Relaxed surfaces of KHTe2O6F2 (P1)

Miller indices refer to the conventional cell with roughly a = 5.1 Å, b = 6.4 Å, c = 6.0 Å, alpha = 79.6°, beta = 88.8°, gamma = 106.5°. A slab's termination, or an adsorbate's site, needn't be the most stable one. Unless it was free, the lattice is the bulk crystal's, which may come from another functional.

A (010) slab (8 F, 4 H, 4 K, 24 O and 8 Te atoms), relaxed in r2SCAN+rVV10 with the first 14 atoms held:
48
Lattice="7.9928 0 0 1.2228 7.6597 0 0 0 27.5248" pbc="T T F"
O 0.343 0.784 11.614
O 4.95 4.614 11.614
O 5.81 1.906 11.894
O 2.425 5.736 11.894
F 2.886 3.196 12.412
F 7.494 7.025 12.412
K 3.915 1.08 13.762
K 8.522 4.91 13.762
F 1.514 2.741 15.075
F 6.122 6.571 15.075
O 1.969 0.213 15.575
O 6.577 4.043 15.575
O 7.399 1.298 15.815
O 4.014 5.128 15.815
K 5.307 6.63 7.984
F 6.273 4.478 9.039
F 1.821 0.569 9.07
O 6.788 1.904 9.57
O 3.423 5.744 9.592
O 8.866 6.855 9.83
O 4.276 3.015 9.854
O 1.676 3.603 10.044
O 6.221 7.465 10.119
Te 6.084 3.389 10.611
H 0.802 3.791 10.592
Te 2.625 7.205 10.614
H 3.811 0.024 10.875
Te 6.535 0.437 10.851
Te 3.202 4.25 10.863
O 7.603 4.04 11.349
O 2.942 0.187 11.442
O 4.75 1.917 16.115
O 1.375 5.771 16.071
Te 1.167 1.667 16.596
Te 5.776 5.47 16.59
Te 6.285 2.529 16.839
H 8.213 5.968 16.779
Te 2.916 6.364 16.824
H 3.535 2.167 16.911
O 7.33 6.132 17.375
O 2.669 2.338 17.451
O 8.075 2.9 17.599
O 4.707 6.715 17.601
O 0.954 0.194 17.873
O 5.58 4.024 17.885
F 6.087 1.436 18.41
F 2.581 5.373 18.419
K 8.346 6.985 19.508

A (010) slab (4 F, 2 H, 2 K, 12 O and 4 Te atoms), relaxed in r2SCAN+rVV10 with the first 9 atoms held:
24
Lattice="5.1114 0 0 0.1819 5.9888 0 0 0 26.1744" pbc="T T F"
Te 1.281 0.757 10.613
H 2.506 2.887 10.845
Te 4.019 5.181 10.845
O 1.808 2.347 11.425
O 4.751 0.776 11.614
O 2.419 5.615 11.894
F 4.628 4.279 12.412
K 1.783 3.648 13.762
F 4.06 2.949 15.075
K 3.57 2.327 8.045
F 0.79 1.772 8.968
O 2.892 0.379 9.556
O 0.536 5.23 9.758
O 3.437 3.645 10.06
O 1.152 1.603 15.508
O 3.746 0.417 15.717
O 1.656 4.868 15.932
Te 4.667 1.924 16.587
Te 2.112 0.369 16.783
H 0.722 4.04 16.841
O 5.184 3.507 17.414
O 3.012 1.946 17.546
O 0.514 0.772 17.81
F 2.971 5.375 18.202

A (011) slab (12 F, 6 H, 6 K, 36 O and 12 Te atoms), relaxed in r2SCAN+rVV10 with the first 30 atoms held:
72
Lattice="7.8959 0 0 -2.4978 9.9129 0 0 0 29.5981" pbc="T T F"
O 4.326 2.695 12.399
O 3.077 7.652 12.399
H 5.263 2.211 12.459
H 4.014 7.167 12.459
O 6.512 1.555 12.576
O 5.263 6.511 12.576
O -0.945 4.639 13.629
O -2.193 9.596 13.629
Te 7.021 1.094 14.252
Te 5.772 6.051 14.252
O 0.578 2.435 14.418
O -0.671 7.391 14.418
F 5.437 0.066 14.524
F 4.188 5.023 14.524
K 3.337 2.471 14.875
K 2.088 7.427 14.875
F 1.226 4.862 15.148
F -0.022 9.819 15.148
O 6.098 2.511 15.245
O 4.849 7.467 15.245
Te -0.377 3.855 15.33
Te -1.626 8.812 15.33
O 7.62 0.302 15.969
O 6.371 5.259 15.969
H 1.036 2.948 17.139
O 0.099 3.432 17.078
H -0.213 7.904 17.139
O -1.15 8.389 17.078
O 2.285 2.292 17.255
O 1.036 7.248 17.255
H 2.351 1.606 8.124
O 2.021 0.734 8.399
O 0.536 5.485 8.469
O 2.621 3.655 9.162
O 1.349 8.696 9.172
O 3.006 6.489 9.7
O 4.331 1.565 9.757
Te 1.526 5.134 9.907
Te 2.923 0.231 10.007
K 6.111 6.458 10.088
K 7.316 1.505 10.164
F 5.069 4.028 10.197
F 3.763 8.96 10.197
F -1.145 9.136 10.331
F 0.16 4.004 10.646
Te 3.543 3.057 10.772
Te 2.27 7.912 10.763
O 2.151 1.665 11.037
O 0.862 6.615 11.049
O 2.548 4.499 11.507
O 1.271 9.377 11.569
O 4.217 0.551 17.937
O 2.926 5.421 18.011
O 4.651 3.33 18.42
O 3.361 8.271 18.424
Te 3.234 2.031 18.777
F 5.349 5.969 18.756
Te 1.953 6.884 18.773
F 6.705 0.806 19.066
F 1.82 0.945 19.498
F 0.488 5.896 19.503
Te 2.643 9.72 19.464
Te 4.03 4.821 19.564
K -1.763 8.378 19.641
K -0.574 3.449 19.731
O 2.59 3.464 19.904
O 1.262 8.398 19.852
O 4.283 1.28 20.32
O 2.982 6.309 20.337
O 5.101 4.523 20.964
O 3.637 9.237 21.037
H 3.255 8.413 21.381

A (001) slab (4 F, 2 H, 2 K, 12 O and 4 Te atoms), relaxed in r2SCAN+rVV10 with the first 7 atoms held:
24
Lattice="5.1114 0 0 1.7474 6.1036 0 0 0 27.1323" pbc="T T F"
Te 3.028 6.084 11.441
F 0.696 1.276 12.705
O 3.555 4.973 12.838
H 4.254 5.434 13.482
K 3.531 2.424 13.65
O 5.195 6.02 14.363
F 1.264 3.623 14.536
O 3.308 0.822 8.344
K 3.351 3.327 8.295
F 6.202 4.566 8.726
Te 5.581 6.06 9.824
O 0.379 0.99 10.027
O 3.98 4.975 10.129
O 2.885 1.048 11.197
O 6.499 5.075 11.262
Te 5.759 4.981 15.748
O 4.173 3.839 15.947
O 2.311 5.947 15.939
O 1.56 3.892 17.125
O 4.799 5.963 17.153
Te 3.211 4.879 17.324
H 4.544 3.216 18.428
F 2.544 6.024 18.62
O 3.787 3.749 18.722

A (01-1) slab (6 F, 3 H, 3 K, 18 O and 6 Te atoms), relaxed in r2SCAN+rVV10 with the first 13 atoms held:
36
Lattice="5.1114 0 0 1.5655 9.3605 0 0 0 27.9722" pbc="T T F"
H 4.254 2.471 11.923
F 2.444 4.474 12.537
O 5.732 9.063 12.86
O 5.195 2.374 12.976
Te 0.655 0.706 13.39
O 3.134 8.357 13.81
K 5.278 4.775 13.994
O 2.311 1.344 14.176
Te 4.776 9.011 14.568
O 5.302 7.27 14.96
O 4.821 0.573 15.129
F 3.012 5.154 15.435
H 6.001 7.225 15.751
F 1.23 5.226 7.878
O 4.076 4.376 9.071
O 5.041 7.112 9.345
Te 5.639 5.443 9.598
K 3.334 0.152 9.905
O 1.447 3.685 9.992
O 2.196 6.017 10.448
Te 3.091 4.319 10.728
O 3.563 2.532 11.147
O 4.694 5.17 11.388
F 1.289 0.383 11.637
F 4.232 9.232 16.427
O 0.849 4.414 16.704
O 1.84 7.119 16.86
Te 2.434 5.451 17.209
K 0.286 0.196 17.61
O 3.373 3.706 17.675
O 4.095 6.077 17.997
Te 5.007 4.411 18.408
O 0.57 2.642 18.787
H 1.538 2.747 18.774
O 1.503 5.295 18.968
F 4.343 4.461 20.151
